Relaxed structures from a DFT study of Si2H6 adsorbed on Ni/Si-terminated NiSi(111) precovered with 2.6 Si per nm²

They can include metastable forms and reference structures, such as a clean host or a free molecule. Learned potentials proposed many of the starting structures, and made any amorphous part.

A slab (H6Ni42Si53), relaxed in rev-vdW-DF2 with the first 51 atoms held:
101
Lattice="12.2077 0 0 -3.6401 9.4845 0 0 0 27.5" pbc="T T F"
Si 10.925 0.632 6
Si 5.643 3.794 6
Si 0.36 6.955 6
Ni 10.224 2.833 6.214
Ni 4.942 5.995 6.214
Ni -0.341 9.156 6.214
Si 5.426 0.475 6.349
Si 0.144 3.637 6.349
Si 7.069 6.798 6.349
Si 1.746 1.488 6.425
Si 8.671 4.65 6.425
Si 3.389 7.811 6.425
Ni 3.874 2.291 6.56
Ni -1.409 5.453 6.56
Ni 5.516 8.614 6.56
Si 8.455 1.331 6.774
Si 3.172 4.492 6.774
Si -2.11 7.654 6.774
Ni 6.365 2.25 7.511
Ni 1.083 5.412 7.511
Ni 8.008 8.573 7.511
Ni -0.119 1.743 7.78
Ni 6.806 4.905 7.78
Ni 1.523 8.066 7.78
Si 9.998 2.662 8.517
Si 4.716 5.824 8.517
Si -0.567 8.985 8.517
Ni 2.372 1.702 8.731
Ni 9.297 4.863 8.731
Ni 4.015 8.025 8.731
Si 6.102 0.357 8.942
Si 4.499 2.505 8.866
Si 0.82 3.518 8.942
Si -0.783 5.667 8.866
Si 7.745 6.68 8.942
Si 6.142 8.828 8.866
Ni 8.229 1.16 9.077
Ni 2.947 4.321 9.077
Ni -2.336 7.483 9.077
Si 0.603 0.2 9.291
Si 7.528 3.361 9.291
Si 2.246 6.522 9.291
Ni 10.721 1.119 10.028
Ni 5.438 4.28 10.028
Ni 0.156 7.441 10.028
Ni 4.236 0.612 10.296
Ni -1.046 3.773 10.296
Ni 5.879 6.934 10.296
Si 2.147 1.531 11.033
Si 9.072 4.692 11.033
Si 3.789 7.854 11.033
Ni 6.741 0.564 11.231
Ni 1.46 3.725 11.227
Ni 8.384 6.886 11.23
Si 8.872 1.353 11.423
Si 5.189 2.381 11.437
Si 3.592 4.513 11.432
Si -0.093 5.541 11.436
Si -1.692 7.671 11.431
Si 6.831 8.704 11.435
Ni 0.387 0.018 11.607
Ni 7.312 3.181 11.612
Ni 2.029 6.34 11.608
Si -0.309 2.229 11.791
Si 6.613 5.393 11.795
Si 1.332 8.551 11.794
Ni -0.778 9.468 12.548
Ni 9.788 3.146 12.55
Ni 4.501 6.311 12.558
Ni 3.331 2.548 12.81
Ni -1.95 5.708 12.809
Ni 4.974 8.874 12.813
Si 1.27 3.483 13.548
Si 6.555 0.324 13.553
Si 8.205 6.649 13.554
Ni 5.726 2.452 13.723
Ni 0.441 5.614 13.721
Ni 7.369 8.776 13.717
Si 9.602 1.18 14.001
Ni -0.433 1.803 13.989
Si 7.886 2.914 13.995
Si 4.32 4.337 14.027
Ni 6.494 4.962 13.991
Si 2.599 6.062 13.994
Si -0.967 7.501 14.023
Ni 1.209 8.124 13.992
Si -2.679 9.237 13.988
Si 4.195 0.849 14.338
Si -1.086 4.013 14.342
Si 5.848 7.171 14.339
Si 2.025 1.675 14.903
Si 8.952 4.838 14.908
Si 3.673 7.982 14.879
H 9.023 0.466 16.741
H -3.156 8.47 16.796
H 7.212 6.987 17.348
H 10.805 1.869 17.604
Si 7.921 8.241 17.748
Si 10.075 0.58 17.802
H 9.389 0.613 19.13
H 8.497 8.046 19.114

A slab (H6Ni42Si53), relaxed in rev-vdW-DF2 with the first 51 atoms held:
101
Lattice="12.2077 0 0 -3.6401 9.4845 0 0 0 27.5" pbc="T T F"
Si 10.925 0.632 6
Si 5.643 3.794 6
Si 0.36 6.955 6
Ni 10.224 2.833 6.214
Ni 4.942 5.995 6.214
Ni -0.341 9.156 6.214
Si 5.426 0.475 6.349
Si 0.144 3.637 6.349
Si 7.069 6.798 6.349
Si 1.746 1.488 6.425
Si 8.671 4.65 6.425
Si 3.389 7.811 6.425
Ni 3.874 2.291 6.56
Ni -1.409 5.453 6.56
Ni 5.516 8.614 6.56
Si 8.455 1.331 6.774
Si 3.172 4.492 6.774
Si -2.11 7.654 6.774
Ni 6.365 2.25 7.511
Ni 1.083 5.412 7.511
Ni 8.008 8.573 7.511
Ni -0.119 1.743 7.78
Ni 6.806 4.905 7.78
Ni 1.523 8.066 7.78
Si 9.998 2.662 8.517
Si 4.716 5.824 8.517
Si -0.567 8.985 8.517
Ni 2.372 1.702 8.731
Ni 9.297 4.863 8.731
Ni 4.015 8.025 8.731
Si 6.102 0.357 8.942
Si 4.499 2.505 8.866
Si 0.82 3.518 8.942
Si -0.783 5.667 8.866
Si 7.745 6.68 8.942
Si 6.142 8.828 8.866
Ni 8.229 1.16 9.077
Ni 2.947 4.321 9.077
Ni -2.336 7.483 9.077
Si 0.603 0.2 9.291
Si 7.528 3.361 9.291
Si 2.246 6.522 9.291
Ni 10.721 1.119 10.028
Ni 5.438 4.28 10.028
Ni 0.156 7.441 10.028
Ni 4.236 0.612 10.296
Ni -1.046 3.773 10.296
Ni 5.879 6.934 10.296
Si 2.147 1.531 11.033
Si 9.072 4.692 11.033
Si 3.789 7.854 11.033
Ni 6.741 0.564 11.231
Ni 1.46 3.725 11.227
Ni 8.384 6.886 11.23
Si 8.872 1.353 11.423
Si 5.189 2.381 11.437
Si 3.592 4.513 11.432
Si -0.093 5.542 11.436
Si -1.692 7.672 11.43
Si 6.831 8.704 11.435
Ni 0.387 0.018 11.607
Ni 7.312 3.181 11.612
Ni 2.029 6.34 11.608
Si -0.309 2.229 11.792
Si 6.613 5.393 11.795
Si 1.332 8.551 11.794
Ni -0.778 9.468 12.549
Ni 9.787 3.146 12.551
Ni 4.501 6.31 12.557
Ni 3.332 2.548 12.81
Ni -1.95 5.708 12.809
Ni 4.974 8.874 12.813
Si 1.271 3.482 13.548
Si 6.555 0.324 13.553
Si 8.205 6.648 13.553
Ni 5.726 2.452 13.723
Ni 0.442 5.614 13.721
Ni 7.369 8.776 13.717
Si 9.602 1.179 14.002
Ni -0.433 1.803 13.989
Si 7.886 2.913 13.996
Si 4.32 4.337 14.026
Ni 6.494 4.961 13.991
Si 2.6 6.063 13.994
Si -0.967 7.5 14.023
Ni 1.209 8.124 13.992
Si -2.679 9.237 13.988
Si 4.195 0.849 14.338
Si -1.085 4.012 14.342
Si 5.848 7.171 14.339
Si 2.025 1.675 14.904
Si 8.953 4.836 14.906
Si 3.674 7.983 14.881
H 9.068 0.463 16.764
H -3.145 8.379 16.782
H 7.191 6.947 17.359
H 10.899 1.827 17.585
Si 7.937 8.184 17.748
Si 10.139 0.56 17.807
H 9.475 0.623 19.146
H 8.523 7.979 19.108

A slab (H6Ni42Si53), relaxed in rev-vdW-DF2 with the first 51 atoms held:
101
Lattice="12.2077 0 0 -3.6401 9.4845 0 0 0 27.5" pbc="T T F"
Si 10.925 0.632 6
Si 5.643 3.794 6
Si 0.36 6.955 6
Ni 10.224 2.833 6.214
Ni 4.942 5.995 6.214
Ni -0.341 9.156 6.214
Si 5.426 0.475 6.349
Si 0.144 3.637 6.349
Si 7.069 6.798 6.349
Si 1.746 1.488 6.425
Si 8.671 4.65 6.425
Si 3.389 7.811 6.425
Ni 3.874 2.291 6.56
Ni -1.409 5.453 6.56
Ni 5.516 8.614 6.56
Si 8.455 1.331 6.774
Si 3.172 4.492 6.774
Si -2.11 7.654 6.774
Ni 6.365 2.25 7.511
Ni 1.083 5.412 7.511
Ni 8.008 8.573 7.511
Ni -0.119 1.743 7.78
Ni 6.806 4.905 7.78
Ni 1.523 8.066 7.78
Si 9.998 2.662 8.517
Si 4.716 5.824 8.517
Si -0.567 8.985 8.517
Ni 2.372 1.702 8.731
Ni 9.297 4.863 8.731
Ni 4.015 8.025 8.731
Si 6.102 0.357 8.942
Si 4.499 2.505 8.866
Si 0.82 3.518 8.942
Si -0.783 5.667 8.866
Si 7.745 6.68 8.942
Si 6.142 8.828 8.866
Ni 8.229 1.16 9.077
Ni 2.947 4.321 9.077
Ni -2.336 7.483 9.077
Si 0.603 0.2 9.291
Si 7.528 3.361 9.291
Si 2.246 6.522 9.291
Ni 10.721 1.119 10.028
Ni 5.438 4.28 10.028
Ni 0.156 7.441 10.028
Ni 4.236 0.612 10.296
Ni -1.046 3.773 10.296
Ni 5.879 6.934 10.296
Si 2.147 1.531 11.033
Si 9.072 4.692 11.033
Si 3.789 7.854 11.033
Ni 6.741 0.564 11.231
Ni 1.46 3.725 11.227
Ni 8.384 6.886 11.23
Si 8.872 1.353 11.424
Si 5.189 2.381 11.437
Si 3.592 4.513 11.432
Si -0.093 5.542 11.436
Si -1.692 7.672 11.43
Si 6.831 8.704 11.435
Ni 0.387 0.018 11.607
Ni 7.312 3.181 11.612
Ni 2.029 6.34 11.608
Si -0.309 2.229 11.792
Si 6.613 5.393 11.795
Si 1.332 8.551 11.794
Ni -0.778 9.468 12.548
Ni 9.787 3.146 12.551
Ni 4.501 6.31 12.557
Ni 3.332 2.548 12.81
Ni -1.95 5.708 12.809
Ni 4.974 8.873 12.813
Si 1.271 3.482 13.548
Si 6.555 0.324 13.553
Si 8.205 6.648 13.553
Ni 5.726 2.452 13.723
Ni 0.442 5.614 13.721
Ni 7.369 8.776 13.717
Si 9.602 1.179 14.002
Ni -0.433 1.803 13.989
Si 7.886 2.913 13.996
Si 4.32 4.337 14.026
Ni 6.494 4.961 13.991
Si 2.6 6.063 13.994
Si -0.967 7.5 14.023
Ni 1.209 8.124 13.992
Si -2.679 9.237 13.988
Si 4.195 0.849 14.338
Si -1.085 4.012 14.342
Si 5.847 7.171 14.339
Si 2.025 1.675 14.904
Si 8.953 4.836 14.905
Si 3.674 7.983 14.882
H 9.06 0.458 16.766
H -3.151 8.383 16.782
H 7.191 6.944 17.363
H 10.886 1.826 17.592
Si 7.934 8.184 17.749
Si 10.129 0.556 17.811
H 9.464 0.614 19.149
H 8.522 7.982 19.109

A slab (H6Ni42Si53), relaxed in rev-vdW-DF2 with the first 51 atoms held:
101
Lattice="12.2077 0 0 -3.6401 9.4845 0 0 0 27.5" pbc="T T F"
Si 10.925 0.632 6
Si 5.643 3.794 6
Si 0.36 6.955 6
Ni 10.224 2.833 6.214
Ni 4.942 5.995 6.214
Ni -0.341 9.156 6.214
Si 5.426 0.475 6.349
Si 0.144 3.637 6.349
Si 7.069 6.798 6.349
Si 1.746 1.488 6.425
Si 8.671 4.65 6.425
Si 3.389 7.811 6.425
Ni 3.874 2.291 6.56
Ni -1.409 5.453 6.56
Ni 5.516 8.614 6.56
Si 8.455 1.331 6.774
Si 3.172 4.492 6.774
Si -2.11 7.654 6.774
Ni 6.365 2.25 7.511
Ni 1.083 5.412 7.511
Ni 8.008 8.573 7.511
Ni -0.119 1.743 7.78
Ni 6.806 4.905 7.78
Ni 1.523 8.066 7.78
Si 9.998 2.662 8.517
Si 4.716 5.824 8.517
Si -0.567 8.985 8.517
Ni 2.372 1.702 8.731
Ni 9.297 4.863 8.731
Ni 4.015 8.025 8.731
Si 6.102 0.357 8.942
Si 4.499 2.505 8.866
Si 0.82 3.518 8.942
Si -0.783 5.667 8.866
Si 7.745 6.68 8.942
Si 6.142 8.828 8.866
Ni 8.229 1.16 9.077
Ni 2.947 4.321 9.077
Ni -2.336 7.483 9.077
Si 0.603 0.2 9.291
Si 7.528 3.361 9.291
Si 2.246 6.522 9.291
Ni 10.721 1.119 10.028
Ni 5.438 4.28 10.028
Ni 0.156 7.441 10.028
Ni 4.236 0.612 10.296
Ni -1.046 3.773 10.296
Ni 5.879 6.934 10.296
Si 2.147 1.531 11.033
Si 9.072 4.692 11.033
Si 3.789 7.854 11.033
Ni 6.741 0.564 11.231
Ni 1.46 3.725 11.227
Ni 8.384 6.886 11.23
Si 8.872 1.353 11.423
Si 5.189 2.381 11.437
Si 3.592 4.513 11.432
Si -0.093 5.542 11.436
Si -1.692 7.672 11.431
Si 6.831 8.704 11.435
Ni 0.387 0.018 11.607
Ni 7.312 3.181 11.612
Ni 2.029 6.34 11.608
Si -0.309 2.229 11.791
Si 6.613 5.393 11.795
Si 1.332 8.551 11.794
Ni -0.778 9.468 12.548
Ni 9.788 3.146 12.551
Ni 4.501 6.311 12.557
Ni 3.331 2.548 12.81
Ni -1.95 5.708 12.809
Ni 4.974 8.874 12.813
Si 1.271 3.483 13.548
Si 6.555 0.324 13.553
Si 8.205 6.649 13.554
Ni 5.726 2.452 13.723
Ni 0.442 5.614 13.721
Ni 7.369 8.776 13.717
Si 9.602 1.179 14.001
Ni -0.433 1.803 13.989
Si 7.886 2.914 13.996
Si 4.32 4.337 14.027
Ni 6.494 4.962 13.991
Si 2.6 6.063 13.994
Si -0.967 7.5 14.023
Ni 1.209 8.125 13.992
Si -2.679 9.237 13.988
Si 4.195 0.849 14.338
Si -1.085 4.013 14.342
Si 5.848 7.171 14.339
Si 2.025 1.675 14.903
Si 8.953 4.837 14.907
Si 3.674 7.983 14.881
H 9.059 0.476 16.751
H -3.152 8.404 16.782
H 7.189 6.966 17.362
H 10.882 1.848 17.579
Si 7.93 8.207 17.747
Si 10.125 0.578 17.799
H 9.454 0.64 19.134
H 8.515 8.008 19.108

A slab (H6Ni42Si53), relaxed in rev-vdW-DF2 with the first 51 atoms held:
101
Lattice="12.2077 0 0 -3.6401 9.4845 0 0 0 27.5" pbc="T T F"
Si 10.925 0.632 6
Si 5.643 3.794 6
Si 0.36 6.955 6
Ni 10.224 2.833 6.214
Ni 4.942 5.995 6.214
Ni -0.341 9.156 6.214
Si 5.426 0.475 6.349
Si 0.144 3.637 6.349
Si 7.069 6.798 6.349
Si 1.746 1.488 6.425
Si 8.671 4.65 6.425
Si 3.389 7.811 6.425
Ni 3.874 2.291 6.56
Ni -1.409 5.453 6.56
Ni 5.516 8.614 6.56
Si 8.455 1.331 6.774
Si 3.172 4.492 6.774
Si -2.11 7.654 6.774
Ni 6.365 2.25 7.511
Ni 1.083 5.412 7.511
Ni 8.008 8.573 7.511
Ni -0.119 1.743 7.78
Ni 6.806 4.905 7.78
Ni 1.523 8.066 7.78
Si 9.998 2.662 8.517
Si 4.716 5.824 8.517
Si -0.567 8.985 8.517
Ni 2.372 1.702 8.731
Ni 9.297 4.863 8.731
Ni 4.015 8.025 8.731
Si 6.102 0.357 8.942
Si 4.499 2.505 8.866
Si 0.82 3.518 8.942
Si -0.783 5.667 8.866
Si 7.745 6.68 8.942
Si 6.142 8.828 8.866
Ni 8.229 1.16 9.077
Ni 2.947 4.321 9.077
Ni -2.336 7.483 9.077
Si 0.603 0.2 9.291
Si 7.528 3.361 9.291
Si 2.246 6.522 9.291
Ni 10.721 1.119 10.028
Ni 5.438 4.28 10.028
Ni 0.156 7.441 10.028
Ni 4.236 0.612 10.296
Ni -1.046 3.773 10.296
Ni 5.879 6.934 10.296
Si 2.147 1.531 11.033
Si 9.072 4.692 11.033
Si 3.789 7.854 11.033
Ni 6.741 0.564 11.231
Ni 1.46 3.725 11.227
Ni 8.384 6.886 11.229
Si 8.872 1.353 11.424
Si 5.189 2.381 11.437
Si 3.592 4.513 11.432
Si -0.092 5.542 11.436
Si -1.692 7.672 11.43
Si 6.831 8.704 11.434
Ni 0.387 0.018 11.607
Ni 7.312 3.181 11.612
Ni 2.029 6.34 11.608
Si -0.309 2.23 11.791
Si 6.614 5.393 11.794
Si 1.332 8.551 11.794
Ni -0.778 9.468 12.549
Ni 9.787 3.146 12.552
Ni 4.501 6.31 12.557
Ni 3.332 2.548 12.81
Ni -1.95 5.708 12.809
Ni 4.974 8.873 12.812
Si 1.271 3.482 13.548
Si 6.555 0.323 13.553
Si 8.205 6.648 13.553
Ni 5.726 2.452 13.723
Ni 0.442 5.614 13.721
Ni 7.369 8.776 13.717
Si 9.602 1.179 14.002
Ni -0.433 1.802 13.989
Si 7.886 2.912 13.997
Si 4.32 4.337 14.026
Ni 6.494 4.961 13.991
Si 2.6 6.064 13.995
Si -0.967 7.5 14.023
Ni 1.209 8.124 13.992
Si -2.679 9.236 13.988
Si 4.196 0.849 14.338
Si -1.084 4.012 14.342
Si 5.847 7.171 14.339
Si 2.026 1.674 14.903
Si 8.954 4.836 14.904
Si 3.674 7.984 14.883
H 9.117 0.475 16.787
H -3.127 8.306 16.766
H 7.179 6.925 17.368
H 10.997 1.802 17.556
Si 7.96 8.144 17.743
Si 10.21 0.557 17.808
H 8.553 7.93 19.099
H 9.575 0.652 19.159
